Relaxed point defects in Nb5Si3 (I4/mcm)

Each is one defect in a periodic cell, named by the atoms that it adds and removes. Nearby atoms may have rearranged, and its site needn't be the most stable one. Unless it was free, the lattice is the bulk crystal's, which may come from another functional.

Cu in place of one Nb atom (CuNb39Si24), relaxed in r2SCAN:
64
Lattice="-6.5861 -6.5861 0 6.5861 -6.5861 0 0 0 11.8817" pbc="T T T"
Si 0.816 -10.816 0
Si -0.833 -9.055 0
Si -4.23 -7.402 0
Si 2.469 -7.419 0
Nb 0 -6.586 0
Si -2.469 -5.753 0
Si 4.23 -5.77 0
Si 0.833 -4.117 0
Nb -3.293 -3.293 0
Nb 3.293 -3.293 0
Si -0.816 -2.356 0
Cu 0 0 0
Nb 1.104 -8.791 1.749
Nb -2.205 -7.69 1.749
Nb 2.205 -5.482 1.749
Nb -1.104 -4.381 1.749
Nb -1.112 -10.971 1.786
Nb 4.385 -7.698 1.786
Nb -4.385 -5.474 1.786
Nb 1.112 -2.201 1.786
Si 0 -6.586 2.939
Si -3.293 -3.293 2.962
Si 3.293 -3.293 2.962
Si 0 0 3.025
Nb 1.1 -10.978 4.181
Nb -1.099 -8.78 4.167
Nb -4.392 -7.686 4.181
Nb 2.194 -7.685 4.167
Nb -2.194 -5.487 4.167
Nb 4.392 -5.486 4.181
Nb 1.099 -4.392 4.167
Nb -1.1 -2.194 4.181
Si -0.851 -10.718 5.941
Si 0.846 -9.031 5.941
Si -2.445 -7.432 5.941
Si 4.132 -7.437 5.941
Nb 0 -6.586 5.941
Si -4.132 -5.735 5.941
Si 2.445 -5.741 5.941
Si -0.846 -4.141 5.941
Nb -3.293 -3.293 5.941
Nb 3.293 -3.293 5.941
Si 0.851 -2.454 5.941
Nb 0 0 5.941
Nb 1.1 -10.978 7.701
Nb -1.099 -8.78 7.715
Nb -4.392 -7.686 7.701
Nb 2.194 -7.685 7.715
Nb -2.194 -5.487 7.715
Nb 4.392 -5.486 7.701
Nb 1.099 -4.392 7.715
Nb -1.1 -2.194 7.701
Si 0 -6.586 8.943
Si -3.293 -3.293 8.92
Si 3.293 -3.293 8.92
Si 0 0 8.857
Nb -1.112 -10.971 10.096
Nb 1.104 -8.791 10.132
Nb -2.205 -7.69 10.132
Nb 4.385 -7.698 10.096
Nb -4.385 -5.474 10.096
Nb 2.205 -5.482 10.132
Nb -1.104 -4.381 10.132
Nb 1.112 -2.201 10.096

Cu in place of one Si atom (CuNb40Si23), relaxed in r2SCAN:
64
Lattice="-6.5861 -6.5861 0 6.5861 -6.5861 0 0 0 11.8817" pbc="T T T"
Nb -0.002 -13.167 0
Si 0.85 -10.716 0
Nb -3.288 -9.881 0
Nb 3.289 -9.878 0
Si -0.837 -9.029 0
Si -4.139 -7.432 0
Cu 2.455 -7.424 0
Nb 0.001 -6.59 0
Si 4.089 -5.79 0
Si -2.443 -5.737 0
Si 0.852 -4.151 0
Si -0.858 -2.441 0
Nb -1.108 -10.988 1.751
Nb 1.09 -8.789 1.783
Nb -2.197 -7.684 1.766
Nb 4.407 -7.687 1.786
Nb -4.391 -5.49 1.766
Nb 2.192 -5.472 1.786
Nb -1.096 -4.39 1.763
Nb 1.099 -2.194 1.763
Si 3.292 -9.872 2.956
Si 0.007 -6.588 2.956
Si 6.584 -6.584 2.967
Si 3.295 -3.295 2.967
Nb 1.102 -10.979 4.173
Nb -1.1 -8.777 4.173
Nb -4.391 -7.684 4.173
Nb 2.198 -7.681 4.172
Nb -2.193 -5.486 4.173
Nb 4.393 -5.486 4.18
Nb 1.097 -4.39 4.179
Nb -1.097 -2.196 4.179
Si -0.841 -10.721 5.941
Nb -3.291 -9.878 5.941
Si 0.849 -9.03 5.941
Si -2.446 -7.431 5.941
Si 4.14 -7.433 5.941
Nb -6.585 -6.584 5.941
Nb -0.002 -6.584 5.941
Si -4.138 -5.739 5.941
Si 2.446 -5.74 5.941
Si -0.846 -4.139 5.941
Nb -3.291 -3.295 5.941
Si 0.849 -2.444 5.941
Nb 1.102 -10.979 7.709
Nb -1.1 -8.777 7.709
Nb -4.391 -7.684 7.709
Nb 2.198 -7.681 7.709
Nb -2.193 -5.486 7.708
Nb 4.393 -5.486 7.701
Nb 1.097 -4.39 7.703
Nb -1.097 -2.196 7.703
Si 3.292 -9.872 8.926
Si 0.007 -6.588 8.926
Si 6.584 -6.584 8.915
Si 3.295 -3.295 8.915
Nb -1.108 -10.988 10.131
Nb 1.09 -8.789 10.099
Nb -2.197 -7.684 10.116
Nb 4.407 -7.687 10.095
Nb -4.391 -5.49 10.116
Nb 2.192 -5.472 10.095
Nb -1.096 -4.39 10.119
Nb 1.099 -2.194 10.119

Sn in place of one Nb atom (Nb39Si24Sn), relaxed in r2SCAN:
64
Lattice="-6.5861 -6.5861 0 6.5861 -6.5861 0 0 0 11.8817" pbc="T T T"
Nb 0.01 -6.576 0.001
Nb -3.282 -3.284 0.002
Si 2.418 -7.463 0.057
Nb -1.119 -11 1.717
Nb 4.432 -7.67 1.742
Nb 2.21 -5.449 1.741
Nb -2.197 -7.66 1.754
Nb -4.365 -5.493 1.755
Nb -1.077 -4.372 1.757
Nb 1.11 -2.184 1.757
Sn 0.893 -8.99 2.112
Si -3.283 -9.87 2.961
Si -6.575 -6.579 2.961
Si -0.028 -6.512 2.996
Si -3.216 -3.324 2.997
Nb 1.121 -11.029 4.224
Nb -1.148 -8.76 4.223
Nb -4.382 -7.677 4.179
Nb 2.221 -7.66 4.177
Nb -2.19 -5.485 4.196
Nb 4.401 -5.48 4.175
Nb 1.112 -4.375 4.175
Nb -1.08 -2.183 4.175
Nb -3.285 -9.872 5.946
Si 0.85 -9.031 5.929
Si 4.149 -7.428 5.936
Nb -6.577 -6.58 5.946
Nb 0.003 -6.58 5.935
Si 2.453 -5.731 5.936
Si -0.836 -4.131 5.941
Nb -3.285 -3.292 5.935
Si 0.856 -2.438 5.937
Si -0.844 -10.725 5.951
Si -2.448 -7.422 5.968
Si -4.127 -5.743 5.968
Nb 1.1 -10.972 7.709
Nb -1.092 -8.781 7.709
Nb -4.389 -7.684 7.711
Nb 2.199 -7.682 7.687
Nb -2.184 -5.478 7.707
Nb 4.391 -5.489 7.704
Nb 1.102 -4.386 7.698
Nb -1.092 -2.193 7.698
Si 0.007 -6.578 8.909
Si -3.283 -3.288 8.909
Si 3.296 -3.294 8.907
Si 0 0.001 8.907
Nb -1.091 -10.971 10.104
Nb 1.122 -8.757 10.087
Nb -2.204 -7.673 10.095
Nb 4.387 -7.685 10.108
Nb -4.378 -5.498 10.095
Nb 2.196 -5.494 10.108
Nb -1.094 -4.389 10.121
Nb 1.101 -2.193 10.104
Si 0.868 -10.724 11.828
Si -0.844 -9.013 11.828
Si 4.128 -5.753 11.847
Nb 0.009 -13.161 11.868
Nb -3.28 -9.872 11.868
Si -4.135 -7.43 11.867
Si -2.436 -5.73 11.872
Si 0.858 -4.13 11.867
Si -0.835 -2.437 11.867

Sn in place of one Si atom (Nb40Si23Sn), relaxed in r2SCAN:
64
Lattice="-6.5861 -6.5861 0 6.5861 -6.5861 0 0 0 11.8817" pbc="T T T"
Si 0.844 -10.722 0
Si -4.134 -7.424 0
Nb 0.004 -6.584 0
Si 4.142 -5.744 0
Si -0.837 -2.446 0
Nb -1.144 -10.905 1.732
Nb 4.325 -7.732 1.733
Nb -4.317 -5.436 1.732
Nb 1.152 -2.263 1.732
Nb 1.093 -8.772 1.766
Nb -2.184 -7.672 1.766
Nb 2.193 -5.495 1.766
Nb -1.085 -4.395 1.766
Si -3.289 -9.876 2.972
Sn -6.582 -6.584 2.972
Si 0.004 -6.584 2.972
Si -3.29 -3.292 2.972
Nb 1.153 -10.904 4.211
Nb -1.085 -8.773 4.178
Nb -4.316 -7.733 4.211
Nb 2.194 -7.674 4.178
Nb -2.184 -5.495 4.178
Nb 4.324 -5.435 4.211
Nb 1.093 -4.395 4.178
Nb -1.145 -2.264 4.211
Si -0.836 -10.722 5.944
Si 4.142 -7.424 5.944
Nb 0.004 -6.584 5.943
Si -4.134 -5.744 5.944
Si 0.844 -2.446 5.943
Nb -3.289 -9.877 5.956
Si 0.85 -9.016 5.96
Si -2.428 -7.43 5.96
Nb -6.582 -6.584 5.982
Si 2.436 -5.737 5.96
Si -0.842 -4.152 5.96
Nb -3.289 -3.291 5.956
Nb 1.102 -10.975 7.712
Nb -1.093 -8.781 7.713
Nb -4.387 -7.682 7.712
Nb 2.201 -7.681 7.713
Nb -2.193 -5.487 7.713
Nb 4.395 -5.486 7.712
Nb 1.101 -4.387 7.713
Nb -1.095 -2.194 7.713
Si -3.289 -9.877 8.913
Si -6.582 -6.584 8.913
Si 0.004 -6.584 8.913
Si -3.289 -3.291 8.913
Nb -1.095 -10.974 10.113
Nb 1.101 -8.781 10.112
Nb -2.194 -7.681 10.112
Nb 4.394 -7.683 10.113
Nb -4.387 -5.486 10.113
Nb 2.202 -5.487 10.112
Nb -1.093 -4.386 10.112
Nb 1.102 -2.193 10.113
Nb -6.582 -6.584 11.844
Nb -3.289 -9.877 11.869
Si -0.842 -9.016 11.865
Si 2.436 -7.43 11.865
Si -2.428 -5.738 11.865
Si 0.85 -4.152 11.865
Nb -3.289 -3.291 11.87

Ca in place of one Nb atom (CaNb39Si24), relaxed in r2SCAN:
64
Lattice="-6.5861 -6.5861 0 6.5861 -6.5861 0 0 0 11.8817" pbc="T T T"
Nb -1.152 -11.031 1.723
Nb -2.205 -7.674 1.761
Nb 4.402 -7.69 1.751
Nb -4.381 -5.498 1.761
Nb 2.189 -5.477 1.751
Nb -1.092 -4.385 1.761
Nb 1.102 -2.192 1.761
Ca 1.058 -8.821 1.895
Si -0.002 -13.167 2.96
Si -3.288 -9.881 2.96
Si -0.027 -6.533 3.014
Si -3.24 -3.32 3.014
Nb 1.112 -11.025 4.212
Nb -1.146 -8.767 4.212
Nb -4.388 -7.681 4.173
Nb 2.248 -7.631 4.247
Nb -2.188 -5.481 4.195
Nb 4.395 -5.484 4.182
Nb 1.106 -4.375 4.184
Nb -1.082 -2.187 4.184
Si -0.844 -10.723 5.947
Nb -3.288 -9.872 5.944
Si 0.85 -9.029 5.916
Nb -6.579 -6.581 5.944
Si -0.839 -4.132 5.946
Si 0.855 -2.438 5.942
Si -2.448 -7.426 5.955
Si 4.15 -7.428 5.954
Nb 0.003 -6.578 5.954
Si -4.133 -5.741 5.955
Si 2.451 -5.729 5.954
Nb -3.285 -3.29 5.954
Nb 1.094 -10.972 7.706
Nb -1.093 -8.785 7.706
Nb -4.391 -7.684 7.709
Nb 2.197 -7.683 7.706
Nb -2.191 -5.484 7.707
Nb 4.392 -5.487 7.704
Nb 1.096 -4.386 7.705
Nb -1.093 -2.197 7.705
Si 3.29 -9.879 8.911
Si 0 -6.589 8.911
Si 3.292 -3.293 8.904
Si 0 -0.001 8.904
Nb -1.107 -10.986 10.098
Nb 1.1 -8.779 10.111
Nb -2.209 -7.685 10.096
Nb 4.393 -7.688 10.1
Nb -4.392 -5.502 10.096
Nb 2.191 -5.486 10.1
Nb -1.101 -4.394 10.119
Nb 1.096 -2.197 10.107
Nb -0.01 -6.57 11.837
Nb -3.277 -3.303 11.837
Si 0.842 -10.744 11.856
Si -0.865 -9.037 11.856
Si -4.142 -7.435 11.871
Si 2.44 -7.439 11.879
Si 4.124 -5.755 11.854
Si -2.45 -5.743 11.876
Si 0.847 -4.135 11.876
Nb 3.285 -3.296 11.859
Si -0.842 -2.446 11.876
Nb -0.003 -0.008 11.859

Ca in place of one Si atom (CaNb40Si23), relaxed in r2SCAN:
64
Lattice="-6.5861 -6.5861 0 6.5861 -6.5861 0 0 0 11.8817" pbc="T T T"
Si 0.835 -10.735 0.012
Si -4.147 -7.414 0.013
Si 4.154 -5.753 0.013
Si -0.826 -2.433 0.013
Nb -1.17 -10.872 1.724
Nb 4.293 -7.758 1.724
Nb -4.284 -5.41 1.724
Nb 1.178 -2.296 1.725
Nb 1.094 -8.764 1.768
Nb -2.176 -7.674 1.768
Nb 2.184 -5.493 1.768
Nb -1.087 -4.404 1.768
Si -3.289 -9.877 2.972
Ca -6.581 -6.584 2.97
Si 0.004 -6.584 2.973
Si -3.289 -3.291 2.972
Nb 1.177 -10.871 4.219
Nb -1.086 -8.764 4.176
Nb -4.285 -7.758 4.22
Nb 2.184 -7.675 4.177
Nb -2.176 -5.493 4.176
Nb 4.293 -5.411 4.219
Nb 1.095 -4.404 4.176
Nb -1.17 -2.294 4.22
Si -0.827 -10.735 5.932
Si 4.154 -7.414 5.932
Si -4.147 -5.753 5.931
Si 0.834 -2.434 5.931
Nb -3.289 -9.878 5.952
Si 0.844 -9.014 5.962
Si -2.426 -7.424 5.96
Nb 0.004 -6.584 5.952
Si 2.434 -5.744 5.961
Si -0.836 -4.154 5.96
Nb -3.289 -3.291 5.952
Nb -6.582 -6.584 6.092
Nb 1.108 -10.965 7.714
Nb -1.098 -8.78 7.711
Nb -4.377 -7.688 7.714
Nb 2.2 -7.685 7.711
Nb -2.192 -5.482 7.71
Nb 4.385 -5.48 7.714
Nb 1.105 -4.388 7.71
Nb -1.1 -2.203 7.714
Si -3.29 -9.877 8.913
Si -6.582 -6.584 8.912
Si 0.004 -6.584 8.912
Si -3.289 -3.291 8.913
Nb -1.1 -10.964 10.111
Nb 1.105 -8.78 10.115
Nb -2.193 -7.685 10.114
Nb 4.385 -7.688 10.111
Nb -4.377 -5.48 10.11
Nb 2.2 -5.483 10.115
Nb -1.097 -4.387 10.115
Nb 1.108 -2.203 10.111
Nb -6.582 -6.584 11.734
Nb -3.289 -9.877 11.873
Si -0.836 -9.014 11.865
Si 2.434 -7.424 11.865
Nb 0.004 -6.584 11.873
Si -2.426 -5.744 11.864
Si 0.844 -4.154 11.865
Nb -3.289 -3.29 11.873

Pt in place of one Nb atom (Nb39PtSi24), relaxed in r2SCAN:
64
Lattice="-6.5861 -6.5861 0 6.5861 -6.5861 0 0 0 11.8817" pbc="T T T"
Si 0.829 -10.778 0
Si -0.838 -9.052 0
Si -4.192 -7.415 0
Si 2.465 -7.424 0
Nb 0 -6.586 0
Si 4.192 -5.758 0
Si -2.465 -5.748 0
Si 0.838 -4.121 0
Nb -3.293 -3.293 0
Nb 3.293 -3.293 0
Si -0.829 -2.394 0
Pt 0 0 0
Nb -1.111 -10.978 1.791
Nb 1.105 -8.788 1.752
Nb -2.202 -7.691 1.752
Nb 4.392 -7.697 1.791
Nb -4.392 -5.475 1.791
Nb 2.202 -5.481 1.752
Nb -1.105 -4.384 1.752
Nb 1.111 -2.194 1.791
Si 0 -6.586 2.949
Si -3.293 -3.293 2.969
Si 3.293 -3.293 2.969
Si 0 0 3.074
Nb 1.106 -10.972 4.182
Nb -1.096 -8.783 4.168
Nb -4.386 -7.692 4.182
Nb 2.197 -7.682 4.168
Nb -2.197 -5.491 4.168
Nb 4.386 -5.48 4.182
Nb 1.096 -4.389 4.168
Nb -1.106 -2.2 4.182
Si -0.849 -10.719 5.941
Si 0.846 -9.027 5.941
Si -2.441 -7.433 5.941
Si 4.133 -7.435 5.941
Nb 0 -6.586 5.941
Si -4.133 -5.737 5.941
Si 2.441 -5.74 5.941
Si -0.846 -4.145 5.941
Nb -3.293 -3.293 5.941
Nb 3.293 -3.293 5.941
Si 0.849 -2.453 5.941
Nb 0 0 5.941
Nb 1.106 -10.972 7.7
Nb -1.096 -8.783 7.714
Nb -4.386 -7.692 7.7
Nb 2.197 -7.682 7.714
Nb -2.197 -5.491 7.714
Nb 4.386 -5.48 7.7
Nb 1.096 -4.389 7.714
Nb -1.106 -2.2 7.7
Si 0 0 8.808
Si 0 -6.586 8.933
Si -3.293 -3.293 8.913
Si 3.293 -3.293 8.913
Nb -1.111 -10.978 10.091
Nb 1.105 -8.788 10.129
Nb -2.202 -7.691 10.129
Nb 4.392 -7.697 10.091
Nb -4.392 -5.475 10.091
Nb 2.202 -5.481 10.129
Nb -1.105 -4.384 10.129
Nb 1.111 -2.194 10.091

Pt in place of one Si atom (Nb40PtSi23), relaxed in r2SCAN:
64
Lattice="-6.5861 -6.5861 0 6.5861 -6.5861 0 0 0 11.8817" pbc="T T T"
Si 0.849 -10.728 0.01
Si -0.842 -9.03 -0.001
Si -4.14 -7.429 0.011
Si 2.45 -7.43 0
Nb -6.582 -6.584 0.023
Si -2.442 -5.738 -0.001
Si 4.148 -5.738 0.01
Si 0.85 -4.138 -0.001
Si -0.842 -2.44 0.011
Nb -1.12 -10.939 1.765
Nb 1.1 -8.777 1.77
Nb -2.188 -7.68 1.77
Nb 4.358 -7.707 1.767
Nb -4.352 -5.46 1.766
Nb 2.198 -5.487 1.771
Nb -1.092 -4.39 1.77
Nb 1.127 -2.23 1.767
Si -3.288 -9.876 2.972
Pt -6.582 -6.584 2.972
Si 0.004 -6.584 2.972
Si -3.289 -3.292 2.972
Nb 1.127 -10.939 4.177
Nb -1.092 -8.777 4.174
Nb -4.352 -7.707 4.178
Nb 2.198 -7.681 4.173
Nb -2.189 -5.487 4.174
Nb 4.358 -5.461 4.176
Nb 1.101 -4.39 4.173
Nb -1.119 -2.23 4.178
Si -0.842 -10.728 5.933
Si 0.849 -9.03 5.944
Si -2.442 -7.429 5.944
Si 4.148 -7.429 5.933
Nb -6.582 -6.584 5.922
Nb 0.004 -6.584 5.945
Si -4.14 -5.738 5.933
Si 2.45 -5.738 5.944
Si -0.841 -4.138 5.944
Si 0.85 -2.44 5.934
Nb -3.289 -9.877 5.957
Nb -3.289 -3.291 5.957
Nb 1.099 -10.981 7.71
Nb -1.094 -8.782 7.708
Nb -4.393 -7.679 7.711
Nb 2.202 -7.682 7.708
Nb -2.194 -5.486 7.708
Nb 4.401 -5.488 7.711
Nb 1.101 -4.386 7.708
Nb -1.092 -2.187 7.711
Si -3.289 -9.877 8.912
Si -6.582 -6.584 8.913
Si 0.003 -6.584 8.913
Si -3.29 -3.291 8.913
Nb -1.092 -10.981 10.114
Nb 1.102 -8.782 10.117
Nb -2.195 -7.682 10.117
Nb 4.401 -7.68 10.115
Nb -4.394 -5.488 10.115
Nb 2.202 -5.486 10.117
Nb -1.094 -4.385 10.117
Nb 1.1 -2.187 10.115
Nb -3.289 -9.877 11.869
Nb 0.004 -6.584 11.879
Nb -3.289 -3.291 11.869

Mn in place of one Nb atom (MnNb39Si24, net moment 2.8 μB), relaxed in r2SCAN:
64
Lattice="-6.5861 -6.5861 0 6.5861 -6.5861 0 0 0 11.8817" pbc="T T T"
Si 0.828 -10.786 0.001
Nb -3.289 -9.877 0.001
Si -0.835 -9.046 0.002
Si -4.198 -7.408 0.001
Si 2.466 -7.422 0.002
Mn -6.582 -6.584 0.001
Nb 0.004 -6.584 0.002
Si 4.206 -5.76 0.001
Si -2.458 -5.745 0.002
Si 0.842 -4.122 0.002
Nb -3.289 -3.291 0.001
Si -0.82 -2.382 0.001
Nb -1.097 -10.986 1.773
Nb 1.107 -8.788 1.755
Nb -2.199 -7.687 1.755
Nb 4.407 -7.684 1.773
Nb -4.398 -5.483 1.773
Nb 2.208 -5.48 1.755
Nb -1.099 -4.38 1.755
Nb 1.104 -2.182 1.773
Si -3.289 -9.877 2.965
Si -6.583 -6.584 3.01
Si 0.004 -6.584 2.952
Si -3.289 -3.29 2.965
Nb 1.104 -10.974 4.18
Nb -1.094 -8.779 4.171
Nb -4.386 -7.683 4.18
Nb 2.199 -7.682 4.172
Nb -2.191 -5.486 4.171
Nb 4.393 -5.484 4.18
Nb 1.102 -4.389 4.172
Nb -1.096 -2.194 4.18
Si -0.845 -10.72 5.942
Nb -3.289 -9.877 5.942
Si 0.85 -9.029 5.942
Si -2.44 -7.43 5.942
Si 4.14 -7.433 5.942
Nb -6.582 -6.584 5.942
Nb 0.004 -6.584 5.942
Si -4.132 -5.735 5.942
Si 2.448 -5.738 5.942
Si -0.842 -4.14 5.942
Nb -3.289 -3.291 5.942
Si 0.853 -2.448 5.942
Nb 1.104 -10.974 7.705
Nb -1.094 -8.779 7.713
Nb -4.386 -7.683 7.704
Nb 2.198 -7.682 7.712
Nb -2.191 -5.486 7.713
Nb 4.394 -5.484 7.704
Nb 1.102 -4.389 7.712
Nb -1.096 -2.195 7.704
Si -3.289 -9.877 8.919
Si -6.583 -6.584 8.876
Si 0.004 -6.584 8.932
Si -3.289 -3.29 8.919
Nb -1.096 -10.986 10.111
Nb 1.106 -8.788 10.13
Nb -2.199 -7.687 10.13
Nb 4.407 -7.684 10.112
Nb -4.398 -5.483 10.112
Nb 2.207 -5.481 10.13
Nb -1.099 -4.381 10.13
Nb 1.104 -2.181 10.112

Mn in place of one Si atom (MnNb40Si23, net moment 3.5 μB), relaxed in r2SCAN:
64
Lattice="-6.5861 -6.5861 0 6.5861 -6.5861 0 0 0 11.8817" pbc="T T T"
Si 0.847 -10.727 0.007
Si -0.841 -9.029 0
Si -4.139 -7.427 0.007
Si 2.449 -7.429 0
Si -2.442 -5.739 0
Si 4.147 -5.741 0.007
Si 0.849 -4.139 0
Si -0.84 -2.441 0.007
Nb -1.112 -10.956 1.763
Nb 1.102 -8.776 1.768
Nb -2.188 -7.681 1.768
Nb 4.376 -7.7 1.763
Nb -4.367 -5.468 1.763
Nb 2.196 -5.485 1.768
Nb -1.094 -4.392 1.768
Nb 1.12 -2.213 1.762
Si -3.289 -9.876 2.972
Mn -6.582 -6.584 2.972
Si 0.004 -6.584 2.972
Si -3.289 -3.291 2.972
Nb 1.12 -10.955 4.181
Nb -1.094 -8.776 4.176
Nb -4.368 -7.7 4.181
Nb 2.196 -7.682 4.176
Nb -2.188 -5.486 4.176
Nb 4.375 -5.468 4.181
Nb 1.103 -4.392 4.175
Nb -1.112 -2.212 4.181
Si -0.839 -10.726 5.937
Nb -3.289 -9.877 5.949
Si 0.849 -9.03 5.944
Si -2.442 -7.429 5.944
Si 4.147 -7.427 5.937
Nb 0.004 -6.584 5.948
Si -4.139 -5.741 5.937
Si 2.449 -5.739 5.944
Si -0.841 -4.139 5.943
Nb -3.289 -3.291 5.949
Si 0.847 -2.441 5.937
Nb -6.582 -6.584 5.956
Nb 1.103 -10.975 7.71
Nb -1.094 -8.78 7.707
Nb -4.387 -7.683 7.709
Nb 2.2 -7.682 7.707
Nb -2.192 -5.486 7.707
Nb 4.395 -5.485 7.709
Nb 1.102 -4.388 7.707
Nb -1.095 -2.193 7.709
Si -3.289 -9.877 8.913
Si -6.582 -6.584 8.912
Si 0.004 -6.584 8.913
Si -3.289 -3.291 8.913
Nb -1.095 -10.975 10.116
Nb 1.102 -8.78 10.118
Nb -2.192 -7.682 10.118
Nb 4.395 -7.683 10.116
Nb -4.388 -5.485 10.116
Nb 2.2 -5.486 10.118
Nb -1.094 -4.388 10.118
Nb 1.103 -2.192 10.116
Nb -3.289 -9.877 11.876
Nb -6.582 -6.584 11.871
Nb 0.004 -6.584 11.876
Nb -3.289 -3.291 11.876

Fe in place of one Nb atom (FeNb39Si24, net moment 3.4 μB), relaxed in r2SCAN:
64
Lattice="-6.5861 -6.5861 0 6.5861 -6.5861 0 0 0 11.8817" pbc="T T T"
Si 0.821 -10.798 0
Si -0.838 -9.049 0
Si -4.212 -7.407 0
Si 2.463 -7.424 0
Nb 0 -6.586 0
Si 4.212 -5.765 0
Si -2.463 -5.748 0
Si 0.838 -4.123 0
Nb -3.293 -3.293 0
Nb 3.293 -3.293 0
Si -0.821 -2.374 0
Fe 0 0 0
Nb -1.1 -10.99 1.771
Nb 1.102 -8.792 1.752
Nb -2.206 -7.688 1.752
Nb 4.404 -7.686 1.771
Nb -4.404 -5.486 1.771
Nb 2.206 -5.484 1.752
Nb -1.102 -4.38 1.752
Nb 1.1 -2.182 1.771
Si 0 -6.586 2.948
Si -3.293 -3.293 2.962
Si 3.293 -3.293 2.962
Si 0 0 3.015
Nb 1.099 -10.977 4.179
Nb -1.099 -8.781 4.169
Nb -4.391 -7.685 4.179
Nb 2.195 -7.685 4.169
Nb -2.195 -5.487 4.169
Nb 4.391 -5.487 4.179
Nb 1.099 -4.391 4.169
Nb -1.099 -2.195 4.179
Si -0.849 -10.721 5.941
Si 0.846 -9.03 5.941
Si -2.444 -7.432 5.941
Si 4.135 -7.435 5.941
Nb 0 -6.586 5.941
Si -4.135 -5.737 5.941
Si 2.444 -5.74 5.941
Si -0.846 -4.142 5.941
Nb -3.293 -3.293 5.941
Nb 3.293 -3.293 5.941
Si 0.849 -2.451 5.941
Nb 0 0 5.941
Nb 1.099 -10.977 7.703
Nb -1.099 -8.781 7.713
Nb -4.391 -7.685 7.703
Nb 2.195 -7.685 7.713
Nb -2.195 -5.487 7.713
Nb 4.391 -5.487 7.703
Nb 1.099 -4.391 7.713
Nb -1.099 -2.195 7.703
Si 0 -6.586 8.934
Si -3.293 -3.293 8.92
Si 3.293 -3.293 8.92
Si 0 0 8.867
Nb -1.1 -10.99 10.11
Nb 1.102 -8.792 10.13
Nb -2.206 -7.688 10.13
Nb 4.404 -7.686 10.11
Nb -4.404 -5.486 10.11
Nb 2.206 -5.484 10.13
Nb -1.102 -4.38 10.13
Nb 1.1 -2.182 10.11

Fe in place of one Si atom (FeNb40Si23, net moment 1.8 μB), relaxed in r2SCAN:
64
Lattice="-6.5861 -6.5861 0 6.5861 -6.5861 0 0 0 11.8817" pbc="T T T"
Si 0.85 -10.715 0
Nb -3.286 -9.873 0
Si -0.835 -9.029 0
Fe 2.398 -7.481 0
Si -4.133 -7.426 0
Nb -6.58 -6.579 0
Nb -0.002 -6.585 0
Si 4.092 -5.787 0
Si -2.435 -5.728 0
Si 0.852 -4.148 0
Nb -3.292 -3.295 0
Si -0.855 -2.441 0
Nb -1.111 -10.99 1.75
Nb 1.096 -8.783 1.794
Nb -2.195 -7.685 1.766
Nb 4.401 -7.681 1.774
Nb -4.392 -5.488 1.766
Nb 2.198 -5.478 1.774
Nb -1.089 -4.382 1.772
Nb 1.103 -2.19 1.762
Si -0.001 -13.17 2.964
Si -3.291 -9.88 2.964
Si 3.293 -9.875 2.964
Si 0.004 -6.586 2.964
Nb 1.098 -10.984 4.177
Nb -1.105 -8.781 4.177
Nb -4.393 -7.686 4.171
Nb 2.197 -7.682 4.181
Nb -2.192 -5.485 4.174
Nb 4.392 -5.487 4.174
Nb 1.097 -4.388 4.179
Nb -1.095 -2.196 4.179
Si -0.846 -10.725 5.941
Nb -3.291 -9.877 5.941
Si 0.845 -9.034 5.941
Si -2.447 -7.43 5.941
Si 4.143 -7.431 5.941
Nb -6.584 -6.584 5.941
Nb -0.001 -6.583 5.941
Si -4.137 -5.74 5.941
Si 2.448 -5.737 5.941
Si -0.845 -4.138 5.941
Nb -3.29 -3.294 5.941
Si 0.85 -2.443 5.941
Nb 1.098 -10.984 7.704
Nb -1.105 -8.781 7.704
Nb -4.393 -7.686 7.711
Nb 2.197 -7.682 7.701
Nb -2.192 -5.485 7.708
Nb 4.392 -5.487 7.707
Nb 1.097 -4.388 7.703
Nb -1.095 -2.196 7.703
Si -0.001 -13.17 8.918
Si -3.291 -9.88 8.918
Si 3.293 -9.875 8.917
Si 0.004 -6.586 8.917
Nb -1.111 -10.99 10.132
Nb 1.096 -8.783 10.088
Nb -2.195 -7.685 10.116
Nb 4.401 -7.681 10.108
Nb -4.392 -5.488 10.116
Nb 2.198 -5.478 10.108
Nb -1.089 -4.382 10.109
Nb 1.103 -2.19 10.12
